Relaxed structures: Zr2Ag3

Films of Zr2Ag3 with (100) faces were cut to different thicknesses. Each has the bulk's composition, and bare surfaces. The in-plane lattice was held at the bulk's, and all atoms relaxed.

Zr2Ag3 (P4/nmm), relaxed in PBEsol:
{"group": "P4/nmm", "origin": 2, "cell": {"a": 3.485, "c": 15.43}, "sites": [["Ag", "2c", 0.25, 0.25, 0.1614], ["Ag", "2c", 0.25, 0.25, 0.545], ["Ag", "2c", 0.25, 0.25, 0.7456], ["Zr", "2c", 0.25, 0.25, 0.3539], ["Zr", "2c", 0.25, 0.25, 0.9397]]}

Zr2Ag3 (P4/nmm), relaxed in r2SCAN+D3(BJ)-ATM:
{"group": "P4/nmm", "origin": 2, "cell": {"a": 3.502, "c": 15.588}, "sites": [["Ag", "2c", 0.25, 0.25, 0.1618], ["Ag", "2c", 0.25, 0.25, 0.5448], ["Ag", "2c", 0.25, 0.25, 0.7458], ["Zr", "2c", 0.25, 0.25, 0.3538], ["Zr", "2c", 0.25, 0.25, 0.9397]]}

The (100) surface of Zr2Ag3 (P4/nmm), 3.5 Å film, relaxed in r2SCAN:
10
Lattice="3.515 0 0 0 15.636 0 0 0 14.7425" pbc="T T F"
Zr 1.757 0.737 6.478
Ag 1.757 4.032 6.51
Ag 1.757 7.086 6.558
Zr 1.757 10.104 6.615
Ag 1.757 13.204 6.77
Ag 0 2.432 7.972
Zr 0 5.532 8.127
Ag 0 8.55 8.184
Ag 0 11.604 8.233
Zr 0 14.899 8.265

The (100) surface of Zr2Ag3 (P4/nmm), 3.5 Å film, relaxed in PBEsol:
10
Lattice="3.4849 0 0 0 15.4304 0 0 0 14.7425" pbc="T T F"
Zr 1.742 0.723 6.474
Ag 1.742 3.989 6.503
Ag 1.742 6.992 6.558
Zr 1.742 9.972 6.631
Ag 1.742 13.034 6.788
Ag 0 2.396 7.954
Zr 0 5.459 8.111
Ag 0 8.439 8.184
Ag 0 11.441 8.24
Zr 0 14.708 8.269

The (100) surface of Zr2Ag3 (P4/nmm), 3.5 Å film, relaxed in r2SCAN+D3(BJ)-ATM:
10
Lattice="3.5019 0 0 0 15.5877 0 0 0 14.7425" pbc="T T F"
Zr 1.751 0.739 6.478
Ag 1.751 4.021 6.512
Ag 1.751 7.06 6.556
Zr 1.751 10.072 6.601
Ag 1.751 13.161 6.756
Ag 0 2.426 7.987
Zr 0 5.515 8.141
Ag 0 8.528 8.187
Ag 0 11.567 8.231
Zr 0 14.849 8.265

The (100) surface of Zr2Ag3 (P4/nmm), 5.2 Å film, relaxed in r2SCAN:
15
Lattice="3.515 0 0 0 15.636 0 0 0 16.4849" pbc="T T F"
Ag 1.757 3.955 6.471
Ag 1.757 6.892 6.463
Ag 1.757 13.362 6.489
Zr 1.757 0.935 6.568
Zr 1.757 10.088 6.864
Ag 0 2.529 8.242
Zr 0 5.408 8.242
Ag 0 8.253 8.242
Ag 0 11.927 8.242
Zr 0 14.85 8.242
Zr 1.757 10.088 9.621
Zr 1.757 0.935 9.917
Ag 1.757 3.955 10.014
Ag 1.757 6.892 10.022
Ag 1.757 13.362 9.996

The (100) surface of Zr2Ag3 (P4/nmm), 5.2 Å film, relaxed in PBEsol:
15
Lattice="3.4849 0 0 0 15.4304 0 0 0 16.4849" pbc="T T F"
Ag 1.742 3.902 6.501
Ag 1.742 6.812 6.483
Ag 1.742 13.182 6.505
Zr 1.742 0.912 6.58
Zr 1.742 9.96 6.862
Ag 0 2.481 8.242
Zr 0 5.348 8.242
Ag 0 8.16 8.242
Ag 0 11.766 8.242
Zr 0 14.649 8.242
Zr 1.742 9.96 9.623
Zr 1.742 0.912 9.905
Ag 1.742 3.902 9.984
Ag 1.742 6.812 10.002
Ag 1.742 13.182 9.98

The (100) surface of Zr2Ag3 (P4/nmm), 5.2 Å film, relaxed in r2SCAN+D3(BJ)-ATM:
15
Lattice="3.5019 0 0 0 15.5877 0 0 0 16.4849" pbc="T T F"
Ag 1.751 3.942 6.47
Ag 1.751 6.872 6.461
Ag 1.751 13.319 6.487
Zr 1.751 0.931 6.564
Zr 1.751 10.058 6.861
Ag 0 2.521 8.242
Zr 0 5.392 8.242
Ag 0 8.228 8.242
Ag 0 11.893 8.242
Zr 0 14.806 8.242
Zr 1.751 10.058 9.624
Zr 1.751 0.931 9.921
Ag 1.751 3.942 10.015
Ag 1.751 6.872 10.024
Ag 1.751 13.319 9.998

The (100) surface of Zr2Ag3 (P4/nmm), 7.0 Å film, relaxed in r2SCAN:
20
Lattice="3.515 0 0 0 15.636 0 0 0 18.2274" pbc="T T F"
Ag 1.757 13.36 6.374
Ag 1.757 6.851 6.541
Zr 1.757 0.904 6.577
Ag 1.757 3.989 6.609
Zr 1.757 10.077 6.751
Ag 0 11.879 8.041
Ag 0 8.347 8.127
Ag 0 2.475 8.22
Zr 0 14.751 8.2
Zr 0 5.441 8.439
Zr 1.757 10.195 9.788
Zr 1.757 0.885 10.027
Ag 1.757 13.161 10.007
Ag 1.757 7.289 10.101
Ag 1.757 3.757 10.187
Zr 0 5.559 11.476
Ag 0 11.647 11.618
Ag 0 8.785 11.687
Zr 0 14.732 11.651
Ag 0 2.276 11.854

The (100) surface of Zr2Ag3 (P4/nmm), 7.0 Å film, relaxed in PBEsol:
20
Lattice="3.4849 0 0 0 15.4304 0 0 0 18.2274" pbc="T T F"
Ag 1.742 13.159 6.426
Zr 1.742 0.881 6.588
Ag 1.742 3.944 6.619
Ag 1.742 6.791 6.561
Zr 1.742 9.957 6.745
Ag 0 11.698 8.099
Ag 0 2.435 8.218
Ag 0 8.272 8.152
Zr 0 14.554 8.218
Zr 0 5.383 8.406
Zr 1.742 10.047 9.822
Zr 1.742 0.877 10.009
Ag 1.742 12.996 10.01
Ag 1.742 3.733 10.128
Ag 1.742 7.159 10.076
Zr 0 5.473 11.482
Ag 0 11.487 11.609
Zr 0 14.549 11.639
Ag 0 8.639 11.666
Ag 0 2.272 11.801

The (100) surface of Zr2Ag3 (P4/nmm), 7.0 Å film, relaxed in r2SCAN+D3(BJ)-ATM:
20
Lattice="3.5019 0 0 0 15.5877 0 0 0 18.2274" pbc="T T F"
Ag 1.751 13.307 6.382
Ag 1.751 6.84 6.542
Zr 1.751 0.9 6.576
Ag 1.751 3.979 6.609
Zr 1.751 10.049 6.741
Ag 0 8.33 8.134
Ag 0 11.835 8.057
Ag 0 2.468 8.223
Zr 0 14.705 8.201
Zr 0 5.428 8.432
Zr 1.751 10.159 9.796
Zr 1.751 0.882 10.026
Ag 1.751 13.12 10.005
Ag 1.751 7.258 10.093
Ag 1.751 3.752 10.171
Zr 0 5.539 11.486
Ag 0 11.609 11.619
Ag 0 8.748 11.685
Zr 0 14.688 11.652
Ag 0 2.281 11.846
